Relaxed surfaces of AlCdSbS (Pca21)

Miller indices refer to the conventional cell with roughly a = 7.4 Å, b = 8.4 Å, c = 7.0 Å. A slab's termination, or an adsorbate's site, needn't be the most stable one. Unless it was free, the lattice is the bulk crystal's, which may come from another functional.

A (010) slab (8 Al, 8 Cd, 8 S and 8 Sb atoms), relaxed in r2SCAN:
32
Lattice="7.028 0 0 0 7.3767 0 0 0 29.0338" pbc="T T F"
S 2.828 0.542 7.145
S 6.342 3.146 7.145
Cd 0.425 0.955 7.739
Cd 3.939 2.734 7.739
Al 6.868 4.141 9.108
Al 3.354 6.924 9.108
Sb 2.472 4.433 9.317
Sb 5.986 6.632 9.317
Sb 2.478 0.722 11.347
Sb 5.992 2.966 11.347
Al 6.864 0.46 11.524
Al 3.35 3.228 11.524
Cd 0.178 4.368 13.393
Cd 3.692 6.697 13.393
S 2.786 4.248 13.499
S 6.3 6.817 13.499
S 2.786 0.559 15.535
S 6.3 3.129 15.535
Cd 0.178 0.679 15.641
Cd 3.692 3.009 15.641
Al 6.864 4.148 17.51
Al 3.35 6.917 17.51
Sb 2.478 4.41 17.687
Sb 5.992 6.655 17.687
Sb 2.472 0.744 19.717
Sb 5.986 2.944 19.717
Al 6.868 0.452 19.926
Al 3.354 3.236 19.926
Cd 0.425 4.643 21.295
Cd 3.939 6.422 21.295
S 2.828 4.231 21.889
S 6.342 6.835 21.889
